Relaxed structures from a DFT study of B on C's site at the Si core of the basal 30° Shockley partial in SiC (P63mc)

They can include metastable forms and reference structures, such as a clean host or a free molecule. Learned potentials proposed many of the starting structures, and made any amorphous part.

The defect in the perfect supercell (BC447Si448, charge -1), relaxed in r2SCAN:
896
Lattice="18.6574 -20.1532 -1.5388 18.6574 20.1532 1.5388 0 0 12.3107" pbc="T T T"
Si 17.774 -17.636 0
C 17.767 -15.734 0
Si 15.994 -15.117 0
Si 21.323 -15.118 0
C 15.991 -13.225 0
C 21.323 -13.225 0
Si 14.216 -12.597 0
Si 19.546 -12.597 0
Si 24.876 -12.596 0
C 14.215 -10.701 0
C 19.546 -10.7 0
C 24.877 -10.701 0
Si 10.661 -10.078 0
Si 15.992 -10.078 0
Si 21.323 -10.079 0
Si 26.653 -10.078 0
C 10.661 -8.189 0
C 15.992 -8.188 0
C 21.323 -8.188 0
C 26.654 -8.189 0
Si 7.107 -7.558 0
Si 12.438 -7.558 0
Si 17.769 -7.558 0
Si 23.1 -7.559 0
Si 28.431 -7.558 0
C 7.11 -5.665 0
C 12.439 -5.663 0
C 17.769 -5.663 0
C 23.1 -5.663 0
C 28.43 -5.664 0
Si 5.33 -5.039 0.001
Si 10.661 -5.04 0
Si 15.992 -5.04 0
Si 21.323 -5.04 0
Si 26.654 -5.04 0
Si 31.986 -5.038 0
C 5.335 -3.153 0
C 10.663 -3.151 0
C 15.993 -3.151 0
C 21.323 -3.151 0
C 26.653 -3.151 0
C 31.984 -3.151 0
Si 3.552 -2.516 0.008
Si 8.884 -2.52 0
Si 14.215 -2.52 0
Si 19.546 -2.52 0
Si 24.877 -2.52 0
Si 30.209 -2.519 0
C 3.585 -0.624 -0.011
C 8.889 -0.625 -0.001
C 14.216 -0.625 0
C 19.546 -0.625 0
C 24.875 -0.625 0
C 30.204 -0.625 0
C 35.511 -0.624 -0.02
Si 10.662 -0.002 0
Si 15.992 -0.002 0
Si 21.323 -0.001 0
Si 26.653 -0.002 0
Si 31.985 -0.003 0
Si 20.431 -17.637 1.534
C 15.103 -15.738 1.539
C 20.434 -15.735 1.539
Si 18.656 -15.118 1.54
C 13.326 -13.227 1.539
C 18.657 -13.224 1.539
C 23.989 -13.224 1.54
Si 16.881 -12.596 1.539
Si 22.211 -12.597 1.539
C 11.549 -10.702 1.539
C 16.88 -10.7 1.539
C 22.211 -10.7 1.539
Si 13.326 -10.078 1.539
Si 18.657 -10.078 1.539
Si 23.988 -10.078 1.539
C 7.996 -8.19 1.539
C 13.327 -8.189 1.539
C 18.657 -8.188 1.539
C 23.988 -8.189 1.539
C 29.319 -8.189 1.539
Si 9.772 -7.558 1.539
Si 15.103 -7.558 1.539
Si 20.434 -7.559 1.539
Si 25.765 -7.558 1.539
C 9.774 -5.664 1.539
C 15.104 -5.663 1.539
C 20.434 -5.663 1.539
C 25.765 -5.663 1.539
C 31.095 -5.664 1.539
Si 7.996 -5.039 1.539
Si 13.327 -5.04 1.539
Si 18.657 -5.04 1.539
Si 23.988 -5.04 1.539
Si 29.32 -5.039 1.539
C 7.999 -3.152 1.539
C 13.328 -3.151 1.539
C 18.658 -3.151 1.539
C 23.988 -3.151 1.539
C 29.318 -3.151 1.539
Si 6.218 -2.519 1.539
Si 11.55 -2.52 1.539
Si 16.881 -2.52 1.539
Si 22.212 -2.52 1.539
Si 27.543 -2.52 1.539
Si 32.878 -2.518 1.539
B 0.888 -0.621 1.539
C 6.228 -0.625 1.539
C 11.552 -0.625 1.539
C 16.881 -0.625 1.539
C 22.211 -0.625 1.539
C 27.54 -0.625 1.539
C 32.869 -0.624 1.539
Si 2.684 0.01 1.539
Si 7.997 -0.002 1.539
Si 13.327 -0.002 1.539
Si 18.658 -0.001 1.539
Si 23.988 -0.001 1.539
Si 29.319 -0.002 1.539
Si 34.657 -0.007 1.539
C 2.686 1.916 1.539
C 8 1.888 1.539
C 13.328 1.887 1.539
C 18.658 1.887 1.539
C 23.988 1.887 1.539
C 29.318 1.887 1.539
C 34.65 1.887 1.539
Si 4.446 2.528 1.539
Si 9.773 2.518 1.539
Si 15.104 2.518 1.539
Si 20.434 2.518 1.539
Si 25.765 2.518 1.539
Si 31.098 2.517 1.539
C 4.451 4.424 1.539
C 9.775 4.413 1.539
C 15.104 4.412 1.539
C 20.434 4.412 1.539
C 25.765 4.413 1.539
C 31.095 4.413 1.539
Si 7.996 5.037 1.539
Si 13.327 5.037 1.539
Si 18.657 5.037 1.539
Si 23.988 5.037 1.539
Si 29.32 5.036 1.539
C 7.997 6.926 1.539
C 13.327 6.925 1.539
C 18.657 6.924 1.539
C 23.988 6.925 1.539
C 29.318 6.926 1.539
Si 11.55 7.557 1.539
Si 16.88 7.556 1.539
Si 22.211 7.556 1.539
Si 27.542 7.557 1.539
C 16.88 9.449 1.539
C 22.211 9.449 1.538
C 11.55 9.451 1.539
C 27.542 9.451 1.539
Si 13.327 10.075 1.539
Si 18.657 10.075 1.539
Si 23.988 10.075 1.538
C 13.326 11.963 1.539
C 18.657 11.959 1.538
C 23.989 11.96 1.538
Si 15.105 12.595 1.539
Si 20.434 12.594 1.539
C 15.103 14.488 1.539
C 20.434 14.482 1.538
Si 18.654 15.106 1.533
C 18.649 16.971 1.526
Si 16.888 17.637 1.536
Si 18.648 -20.143 1.554
C 18.646 -18.237 1.556
Si 17.766 -17.625 3.081
C 17.764 -15.728 3.084
Si 15.991 -15.114 3.079
Si 21.321 -15.118 3.076
C 15.99 -13.223 3.078
C 21.323 -13.226 3.078
Si 14.215 -12.596 3.078
Si 19.546 -12.597 3.077
Si 24.876 -12.596 3.078
C 14.214 -10.7 3.078
C 19.546 -10.7 3.078
C 24.877 -10.701 3.078
Si 10.661 -10.078 3.078
Si 15.992 -10.078 3.078
Si 21.323 -10.078 3.078
Si 26.653 -10.078 3.078
C 10.661 -8.189 3.078
C 15.992 -8.188 3.078
C 21.323 -8.188 3.078
C 26.654 -8.189 3.078
Si 7.107 -7.558 3.078
Si 12.438 -7.558 3.078
Si 17.769 -7.558 3.078
Si 23.1 -7.558 3.078
Si 28.431 -7.558 3.078
C 7.11 -5.665 3.078
C 12.439 -5.663 3.078
C 17.769 -5.663 3.078
C 23.1 -5.663 3.078
C 28.43 -5.664 3.078
Si 5.33 -5.039 3.076
Si 10.661 -5.04 3.078
Si 15.992 -5.04 3.078
Si 21.323 -5.04 3.078
Si 26.654 -5.04 3.078
Si 31.986 -5.038 3.078
C 5.335 -3.153 3.078
C 10.663 -3.151 3.078
C 15.993 -3.151 3.078
C 21.323 -3.151 3.078
C 26.653 -3.151 3.078
C 31.984 -3.151 3.078
Si 3.552 -2.516 3.07
Si 8.884 -2.52 3.078
Si 14.215 -2.52 3.078
Si 19.546 -2.52 3.078
Si 24.877 -2.52 3.078
Si 30.209 -2.519 3.078
C 3.585 -0.624 3.089
C 8.889 -0.625 3.078
C 14.216 -0.625 3.078
C 19.546 -0.625 3.078
C 24.875 -0.625 3.078
C 30.204 -0.625 3.078
C 35.511 -0.624 3.097
Si 5.338 -0.002 3.083
Si 10.662 -0.002 3.078
Si 15.992 -0.002 3.078
Si 21.323 -0.001 3.078
Si 26.653 -0.002 3.078
Si 31.985 -0.003 3.078
C 5.337 1.89 3.078
C 10.663 1.887 3.078
C 15.993 1.887 3.078
C 21.323 1.887 3.078
C 26.653 1.887 3.078
C 31.983 1.888 3.078
Si 7.108 2.518 3.079
Si 12.438 2.518 3.078
Si 17.769 2.518 3.078
Si 23.1 2.518 3.078
Si 28.431 2.518 3.078
Si 33.764 2.516 3.077
C 7.111 4.415 3.078
C 12.439 4.413 3.078
C 17.769 4.412 3.078
C 23.1 4.412 3.078
C 28.43 4.413 3.078
Si 5.332 5.039 3.078
Si 10.661 5.037 3.078
Si 15.992 5.037 3.078
Si 21.323 5.037 3.078
Si 26.654 5.037 3.078
Si 31.986 5.036 3.078
C 10.662 6.926 3.078
C 15.992 6.924 3.078
C 21.323 6.924 3.078
C 26.653 6.925 3.078
Si 8.884 7.556 3.078
Si 14.215 7.556 3.078
Si 19.546 7.556 3.078
Si 24.877 7.557 3.078
Si 30.208 7.556 3.078
C 14.215 9.45 3.078
C 19.546 9.449 3.078
C 24.877 9.45 3.078
C 8.885 9.452 3.078
Si 10.661 10.075 3.078
Si 15.992 10.075 3.078
Si 21.323 10.075 3.078
Si 26.653 10.075 3.078
C 15.991 11.96 3.078
C 21.324 11.959 3.078
Si 12.439 12.596 3.078
Si 17.769 12.593 3.078
Si 23.102 12.592 3.078
C 17.768 14.481 3.078
C 23.107 14.478 3.078
Si 15.996 15.117 3.078
Si 21.328 15.107 3.078
C 15.993 17.003 3.078
C 21.339 16.971 3.078
Si 19.545 17.613 3.078
C 18.653 -18.262 4.619
Si 20.432 -17.638 4.614
C 15.1 -15.737 4.618
C 20.433 -15.739 4.616
Si 18.656 -15.114 4.618
C 13.325 -13.226 4.617
C 18.658 -13.223 4.618
C 23.988 -13.227 4.617
Si 16.881 -12.596 4.617
Si 22.211 -12.597 4.616
C 11.549 -10.701 4.617
C 16.88 -10.7 4.617
C 22.212 -10.701 4.617
Si 13.326 -10.078 4.617
Si 18.658 -10.078 4.617
Si 23.988 -10.078 4.617
C 7.996 -8.19 4.617
C 13.327 -8.189 4.617
C 18.657 -8.188 4.617
C 23.988 -8.189 4.617
C 29.318 -8.19 4.617
Si 9.772 -7.558 4.617
Si 15.103 -7.558 4.617
Si 20.434 -7.558 4.617
Si 25.765 -7.558 4.617
C 9.774 -5.664 4.617
C 15.104 -5.663 4.617
C 20.434 -5.663 4.617
C 25.765 -5.663 4.616
C 31.095 -5.664 4.616
Si 7.995 -5.039 4.616
Si 13.327 -5.04 4.617
Si 18.657 -5.04 4.617
Si 23.988 -5.04 4.616
Si 29.32 -5.039 4.616
C 7.999 -3.151 4.617
C 13.328 -3.151 4.617
C 18.658 -3.151 4.617
C 23.988 -3.151 4.616
C 29.317 -3.151 4.616
Si 6.219 -2.519 4.615
Si 11.55 -2.52 4.617
Si 16.881 -2.52 4.617
Si 22.211 -2.52 4.616
Si 27.542 -2.52 4.616
Si 32.873 -2.519 4.618
C 0.883 -0.624 4.644
C 6.232 -0.625 4.621
C 11.552 -0.625 4.617
C 16.881 -0.625 4.617
C 22.211 -0.625 4.616
C 27.54 -0.625 4.617
C 32.86 -0.625 4.623
Si 2.661 -0.008 4.609
Si 8 -0.002 4.619
Si 13.327 -0.002 4.617
Si 18.658 -0.001 4.617
Si 23.988 -0.001 4.616
Si 29.318 -0.002 4.616
Si 34.641 -0.002 4.62
C 2.664 1.887 4.615
C 8 1.888 4.617
C 13.328 1.887 4.617
C 18.658 1.887 4.617
C 23.988 1.887 4.616
C 29.317 1.888 4.617
C 34.644 1.891 4.621
Si 4.439 2.515 4.614
Si 9.773 2.518 4.617
Si 15.104 2.518 4.617
Si 20.434 2.518 4.617
Si 25.765 2.518 4.616
Si 31.096 2.518 4.616
C 4.442 4.414 4.616
C 9.774 4.413 4.617
C 15.104 4.413 4.617
C 20.434 4.412 4.617
C 25.765 4.413 4.616
C 31.095 4.414 4.617
Si 7.996 5.036 4.617
Si 13.327 5.037 4.617
Si 18.657 5.037 4.617
Si 23.988 5.037 4.617
Si 29.319 5.036 4.617
C 7.997 6.926 4.617
C 13.327 6.925 4.617
C 18.657 6.924 4.617
C 23.988 6.925 4.617
C 29.318 6.926 4.617
Si 11.55 7.556 4.617
Si 16.88 7.556 4.617
Si 22.211 7.556 4.617
Si 27.542 7.557 4.617
C 16.88 9.449 4.617
C 22.211 9.449 4.617
C 11.55 9.451 4.617
C 27.542 9.451 4.617
Si 13.327 10.075 4.617
Si 18.657 10.075 4.617
Si 23.988 10.075 4.617
C 13.326 11.963 4.617
C 18.657 11.959 4.617
C 23.989 11.96 4.618
Si 15.105 12.595 4.617
Si 20.434 12.594 4.617
C 15.103 14.488 4.617
C 20.434 14.481 4.617
Si 18.654 15.106 4.622
C 18.649 16.971 4.63
Si 16.888 17.637 4.619
Si 17.768 -17.634 6.155
C 17.767 -15.736 6.155
Si 15.991 -15.116 6.155
Si 21.32 -15.119 6.155
C 15.991 -13.225 6.155
C 21.323 -13.227 6.155
Si 14.215 -12.596 6.155
Si 19.546 -12.595 6.155
Si 24.876 -12.598 6.155
C 14.215 -10.701 6.155
C 19.546 -10.699 6.155
C 24.877 -10.702 6.155
Si 10.661 -10.078 6.155
Si 15.992 -10.078 6.155
Si 21.323 -10.078 6.155
Si 26.653 -10.078 6.155
C 10.661 -8.189 6.156
C 15.992 -8.188 6.155
C 21.323 -8.188 6.155
C 26.653 -8.189 6.155
Si 7.106 -7.557 6.155
Si 12.438 -7.558 6.155
Si 17.769 -7.558 6.155
Si 23.1 -7.558 6.155
Si 28.431 -7.558 6.155
C 7.108 -5.663 6.155
C 12.439 -5.663 6.156
C 17.769 -5.663 6.155
C 23.1 -5.663 6.155
C 28.429 -5.664 6.155
Si 5.328 -5.037 6.154
Si 10.661 -5.039 6.155
Si 15.992 -5.04 6.155
Si 21.323 -5.04 6.155
Si 26.654 -5.04 6.155
Si 31.984 -5.039 6.156
C 5.331 -3.15 6.155
C 10.663 -3.151 6.156
C 15.993 -3.151 6.155
C 21.323 -3.151 6.155
C 26.652 -3.151 6.155
C 31.981 -3.152 6.156
Si 3.55 -2.517 6.152
Si 8.884 -2.52 6.156
Si 14.215 -2.52 6.155
Si 19.546 -2.52 6.155
Si 24.877 -2.52 6.155
Si 30.207 -2.52 6.156
C 3.555 -0.624 6.156
C 8.89 -0.625 6.157
C 14.217 -0.625 6.155
C 19.546 -0.625 6.155
C 24.875 -0.625 6.155
C 30.2 -0.625 6.157
C 35.532 -0.625 6.159
Si 0 -0.003 6.16
Si 5.33 -0.003 6.154
Si 10.663 -0.002 6.156
Si 15.993 -0.002 6.155
Si 21.323 -0.001 6.155
Si 26.652 -0.002 6.155
Si 31.979 -0.002 6.157
C 5.331 1.888 6.155
C 10.664 1.887 6.156
C 15.993 1.887 6.155
C 21.323 1.887 6.155
C 26.652 1.887 6.155
C 31.98 1.888 6.157
Si 7.106 2.517 6.155
Si 12.438 2.518 6.156
Si 17.769 2.518 6.155
Si 23.1 2.518 6.155
Si 28.43 2.518 6.155
Si 33.759 2.519 6.156
C 7.108 4.413 6.155
C 12.439 4.413 6.156
C 17.769 4.412 6.155
C 23.1 4.412 6.155
C 28.429 4.413 6.155
Si 5.329 5.035 6.155
Si 10.661 5.037 6.156
Si 15.992 5.037 6.155
Si 21.323 5.037 6.155
Si 26.654 5.037 6.155
Si 31.984 5.037 6.156
C 10.662 6.925 6.156
C 15.992 6.924 6.155
C 21.323 6.924 6.155
C 26.653 6.925 6.155
Si 8.884 7.556 6.156
Si 14.215 7.556 6.155
Si 19.546 7.556 6.155
Si 24.877 7.557 6.156
Si 30.207 7.557 6.155
C 14.214 9.45 6.155
C 19.546 9.449 6.155
C 24.877 9.45 6.156
C 8.885 9.451 6.155
Si 10.661 10.075 6.155
Si 15.992 10.074 6.155
Si 21.323 10.075 6.156
Si 26.653 10.076 6.156
C 15.99 11.96 6.156
C 21.323 11.961 6.156
Si 12.439 12.595 6.155
Si 17.768 12.591 6.158
Si 23.099 12.596 6.155
C 17.765 14.477 6.161
C 23.099 14.489 6.155
Si 15.993 15.114 6.157
Si 21.32 15.117 6.152
C 15.989 16.999 6.158
C 21.321 17.003 6.153
Si 19.539 17.637 6.15
C 18.653 -18.262 7.692
Si 20.432 -17.638 7.697
C 15.1 -15.737 7.693
C 20.433 -15.739 7.694
Si 18.656 -15.114 7.693
C 13.325 -13.226 7.694
C 18.658 -13.223 7.693
C 23.988 -13.227 7.694
Si 16.881 -12.596 7.694
Si 22.211 -12.597 7.694
C 11.549 -10.701 7.694
C 16.88 -10.7 7.694
C 22.212 -10.701 7.694
Si 13.326 -10.078 7.694
Si 18.658 -10.078 7.694
Si 23.988 -10.078 7.694
C 7.996 -8.189 7.694
C 13.327 -8.189 7.694
C 18.657 -8.188 7.694
C 23.988 -8.189 7.694
C 29.318 -8.19 7.694
Si 9.772 -7.558 7.694
Si 15.104 -7.558 7.694
Si 20.434 -7.558 7.694
Si 25.765 -7.558 7.694
C 9.773 -5.663 7.694
C 15.104 -5.663 7.694
C 20.434 -5.663 7.694
C 25.765 -5.663 7.694
C 31.094 -5.665 7.694
Si 7.994 -5.039 7.694
Si 13.327 -5.04 7.694
Si 18.658 -5.04 7.694
Si 23.988 -5.04 7.694
Si 29.319 -5.04 7.694
C 7.997 -3.151 7.694
C 13.328 -3.151 7.694
C 18.658 -3.151 7.694
C 23.988 -3.151 7.694
C 29.316 -3.151 7.694
Si 6.217 -2.519 7.694
Si 11.55 -2.52 7.694
Si 16.881 -2.52 7.694
Si 22.211 -2.52 7.694
Si 27.541 -2.52 7.694
Si 32.872 -2.52 7.694
C 0.885 -0.624 7.694
C 6.222 -0.625 7.694
C 11.554 -0.625 7.694
C 16.881 -0.625 7.694
C 22.211 -0.625 7.694
C 27.537 -0.625 7.694
C 32.867 -0.625 7.694
Si 2.663 -0.004 7.694
Si 7.996 -0.002 7.694
Si 13.328 -0.002 7.694
Si 18.658 -0.001 7.694
Si 23.988 -0.001 7.694
Si 29.315 -0.001 7.694
Si 34.648 -0.002 7.694
C 2.664 1.888 7.694
C 7.997 1.887 7.694
C 13.329 1.887 7.694
C 18.658 1.887 7.694
C 23.988 1.887 7.694
C 29.316 1.888 7.694
C 34.645 1.89 7.694
Si 4.44 2.515 7.694
Si 9.772 2.518 7.694
Si 15.104 2.518 7.694
Si 20.435 2.518 7.694
Si 25.765 2.518 7.694
Si 31.094 2.519 7.694
C 4.442 4.413 7.694
C 9.774 4.413 7.694
C 15.104 4.412 7.694
C 20.434 4.412 7.694
C 25.765 4.413 7.694
C 31.093 4.414 7.694
Si 7.995 5.036 7.694
Si 13.327 5.037 7.694
Si 18.657 5.037 7.694
Si 23.988 5.037 7.694
Si 29.318 5.037 7.694
C 7.996 6.926 7.694
C 13.327 6.925 7.694
C 18.657 6.924 7.694
C 23.988 6.925 7.694
C 29.318 6.926 7.694
Si 11.55 7.556 7.694
Si 16.881 7.556 7.694
Si 22.211 7.557 7.694
Si 27.542 7.557 7.694
C 16.88 9.449 7.694
C 22.212 9.45 7.694
C 11.55 9.451 7.694
C 27.542 9.451 7.694
Si 13.327 10.075 7.694
Si 18.658 10.074 7.695
Si 23.988 10.076 7.694
C 13.326 11.963 7.694
C 18.658 11.959 7.695
C 23.988 11.963 7.694
Si 15.104 12.595 7.694
Si 20.434 12.596 7.694
C 15.101 14.487 7.695
C 20.433 14.489 7.694
Si 18.655 15.114 7.694
C 18.655 16.999 7.696
Si 16.88 17.634 7.694
Si 17.766 -17.625 9.23
C 17.764 -15.728 9.227
Si 15.991 -15.114 9.232
Si 21.321 -15.118 9.234
C 15.99 -13.223 9.233
C 21.323 -13.226 9.232
Si 14.215 -12.596 9.233
Si 19.546 -12.597 9.233
Si 24.876 -12.596 9.232
C 14.214 -10.7 9.233
C 19.546 -10.7 9.233
C 24.877 -10.701 9.233
Si 10.661 -10.078 9.233
Si 15.992 -10.078 9.233
Si 21.323 -10.078 9.233
Si 26.653 -10.078 9.233
C 10.661 -8.189 9.233
C 15.992 -8.188 9.233
C 21.323 -8.188 9.233
C 26.653 -8.189 9.233
Si 7.106 -7.557 9.233
Si 12.438 -7.558 9.233
Si 17.769 -7.558 9.233
Si 23.1 -7.558 9.233
Si 28.431 -7.558 9.233
C 7.108 -5.663 9.233
C 12.439 -5.663 9.233
C 17.769 -5.663 9.233
C 23.1 -5.663 9.233
C 28.43 -5.664 9.233
Si 5.328 -5.037 9.234
Si 10.661 -5.039 9.233
Si 15.992 -5.04 9.233
Si 21.323 -5.04 9.233
Si 26.654 -5.04 9.233
Si 31.984 -5.039 9.233
C 5.331 -3.15 9.233
C 10.663 -3.151 9.233
C 15.993 -3.151 9.233
C 21.323 -3.151 9.233
C 26.652 -3.151 9.233
C 31.981 -3.152 9.232
Si 3.55 -2.517 9.236
Si 8.884 -2.52 9.233
Si 14.216 -2.52 9.233
Si 19.546 -2.52 9.233
Si 24.877 -2.52 9.233
Si 30.207 -2.52 9.233
C 3.555 -0.624 9.233
C 8.89 -0.625 9.231
C 14.217 -0.625 9.233
C 19.546 -0.625 9.233
C 24.875 -0.625 9.233
C 30.2 -0.625 9.231
C 35.532 -0.625 9.23
Si 0 -0.003 9.229
Si 5.33 -0.003 9.234
Si 10.663 -0.002 9.232
Si 15.993 -0.002 9.233
Si 21.323 -0.001 9.233
Si 26.652 -0.002 9.233
Si 31.979 -0.002 9.231
C 5.331 1.888 9.233
C 10.664 1.887 9.233
C 15.993 1.887 9.233
C 21.323 1.887 9.233
C 26.652 1.887 9.233
C 31.98 1.888 9.232
Si 7.106 2.517 9.233
Si 12.438 2.518 9.233
Si 17.769 2.518 9.233
Si 23.1 2.518 9.233
Si 28.43 2.518 9.233
Si 33.759 2.519 9.233
C 7.108 4.413 9.233
C 12.439 4.413 9.233
C 17.769 4.412 9.233
C 23.1 4.412 9.233
C 28.429 4.413 9.233
Si 5.329 5.035 9.234
Si 10.661 5.036 9.233
Si 15.992 5.037 9.233
Si 21.323 5.037 9.233
Si 26.654 5.037 9.233
Si 31.984 5.037 9.233
C 10.662 6.925 9.233
C 15.992 6.924 9.233
C 21.323 6.924 9.233
C 26.653 6.925 9.233
Si 8.884 7.556 9.233
Si 14.215 7.557 9.233
Si 19.546 7.556 9.233
Si 24.877 7.557 9.233
Si 30.207 7.557 9.233
C 19.547 9.448 9.233
C 8.884 9.451 9.233
C 14.215 9.45 9.233
C 24.877 9.451 9.233
Si 10.661 10.075 9.233
Si 15.992 10.075 9.233
Si 21.323 10.076 9.233
Si 26.653 10.076 9.233
C 15.992 11.961 9.233
C 21.323 11.963 9.233
Si 12.438 12.595 9.233
Si 17.769 12.595 9.233
Si 23.099 12.597 9.233
C 17.767 14.486 9.233
C 23.099 14.49 9.233
Si 15.992 15.114 9.233
Si 21.32 15.117 9.233
C 15.989 17.001 9.233
C 21.322 17.003 9.233
Si 19.542 17.635 9.233
C 0.883 -0.624 10.744
Si 18.648 -20.142 10.757
C 18.646 -18.236 10.755
Si 20.431 -17.637 10.777
C 15.103 -15.739 10.772
C 20.434 -15.735 10.771
Si 18.656 -15.118 10.771
C 13.326 -13.227 10.772
C 18.657 -13.224 10.771
C 23.989 -13.224 10.771
Si 16.881 -12.597 10.772
Si 22.211 -12.597 10.772
C 11.549 -10.702 10.772
C 16.88 -10.7 10.772
C 22.211 -10.7 10.772
Si 13.327 -10.078 10.772
Si 18.657 -10.078 10.772
Si 23.988 -10.078 10.772
C 7.996 -8.19 10.771
C 13.327 -8.189 10.772
C 18.657 -8.188 10.772
C 23.988 -8.189 10.772
C 29.319 -8.19 10.772
Si 9.772 -7.558 10.772
Si 15.103 -7.558 10.772
Si 20.434 -7.559 10.772
Si 25.765 -7.558 10.772
C 9.774 -5.664 10.772
C 15.104 -5.663 10.772
C 20.434 -5.663 10.772
C 25.765 -5.663 10.772
C 31.095 -5.664 10.772
Si 7.995 -5.039 10.772
Si 13.327 -5.04 10.772
Si 18.657 -5.04 10.772
Si 23.988 -5.04 10.772
Si 29.32 -5.039 10.772
C 7.999 -3.151 10.771
C 13.328 -3.151 10.772
C 18.658 -3.151 10.772
C 23.988 -3.151 10.772
C 29.317 -3.151 10.772
Si 6.219 -2.519 10.773
Si 11.55 -2.52 10.772
Si 16.881 -2.52 10.772
Si 22.211 -2.52 10.772
Si 27.542 -2.52 10.772
Si 32.873 -2.519 10.771
C 6.232 -0.625 10.767
C 11.552 -0.625 10.772
C 16.881 -0.625 10.772
C 22.211 -0.625 10.772
C 27.54 -0.625 10.772
C 32.86 -0.625 10.765
Si 2.661 -0.008 10.78
Si 8 -0.002 10.769
Si 13.327 -0.002 10.772
Si 18.658 -0.001 10.772
Si 23.988 -0.001 10.772
Si 29.318 -0.002 10.772
Si 34.641 -0.002 10.768
C 2.664 1.887 10.773
C 8 1.888 10.771
C 13.328 1.887 10.772
C 18.658 1.887 10.772
C 23.988 1.887 10.772
C 29.317 1.888 10.772
C 34.644 1.891 10.768
Si 4.439 2.515 10.774
Si 9.773 2.518 10.771
Si 15.104 2.518 10.772
Si 20.434 2.518 10.772
Si 25.765 2.518 10.772
Si 31.096 2.518 10.772
C 4.442 4.414 10.773
C 9.774 4.413 10.772
C 15.104 4.413 10.772
C 20.434 4.412 10.772
C 25.765 4.413 10.772
C 31.095 4.414 10.772
Si 7.996 5.036 10.772
Si 13.327 5.037 10.772
Si 18.657 5.037 10.772
Si 23.988 5.037 10.772
Si 29.319 5.037 10.772
C 7.997 6.926 10.771
C 13.327 6.925 10.772
C 18.657 6.924 10.772
C 23.988 6.925 10.772
C 29.318 6.926 10.772
Si 11.55 7.556 10.772
Si 16.881 7.556 10.772
Si 22.211 7.557 10.772
Si 27.542 7.557 10.772
C 16.88 9.449 10.772
C 22.212 9.45 10.771
C 11.55 9.451 10.772
C 27.542 9.451 10.772
Si 13.326 10.075 10.772
Si 18.658 10.074 10.771
Si 23.988 10.076 10.772
C 13.326 11.963 10.772
C 18.658 11.959 10.771
C 23.988 11.963 10.772
Si 15.104 12.595 10.772
Si 20.434 12.596 10.772
C 15.101 14.487 10.771
C 20.433 14.489 10.772
Si 18.655 15.114 10.772
C 18.655 16.999 10.771
Si 16.88 17.634 10.772
Si 5.339 -0.003 12.306
C 5.337 1.89 12.31
C 10.663 1.887 12.311
C 15.993 1.887 12.311
C 21.323 1.887 12.311
C 26.653 1.887 12.311
C 31.983 1.888 12.311
Si 7.108 2.518 12.31
Si 12.438 2.518 12.311
Si 17.769 2.518 12.311
Si 23.1 2.518 12.311
Si 28.431 2.518 12.311
Si 33.764 2.516 12.311
C 7.111 4.415 12.31
C 12.439 4.413 12.311
C 17.769 4.412 12.311
C 23.1 4.412 12.311
C 28.43 4.413 12.311
Si 5.332 5.039 12.31
Si 10.661 5.037 12.311
Si 15.992 5.037 12.311
Si 21.323 5.037 12.311
Si 26.654 5.037 12.311
Si 31.986 5.036 12.311
C 10.662 6.926 12.311
C 15.992 6.924 12.311
C 21.323 6.924 12.31
C 26.653 6.925 12.311
Si 8.884 7.556 12.311
Si 14.215 7.556 12.311
Si 19.546 7.556 12.311
Si 24.877 7.557 12.31
Si 30.208 7.556 12.311
C 14.214 9.45 12.311
C 19.546 9.449 12.31
C 24.877 9.45 12.31
C 8.884 9.452 12.311
Si 10.661 10.075 12.311
Si 15.992 10.074 12.311
Si 21.323 10.075 12.31
Si 26.653 10.075 12.31
C 15.99 11.96 12.31
C 21.323 11.961 12.31
Si 12.439 12.595 12.311
Si 17.768 12.591 12.309
Si 23.099 12.596 12.311
C 17.765 14.477 12.305
C 23.099 14.489 12.311
Si 15.993 15.114 12.31
Si 21.32 15.117 12.314
C 15.988 16.999 12.309
C 21.321 17.003 12.313
Si 19.539 17.637 12.316
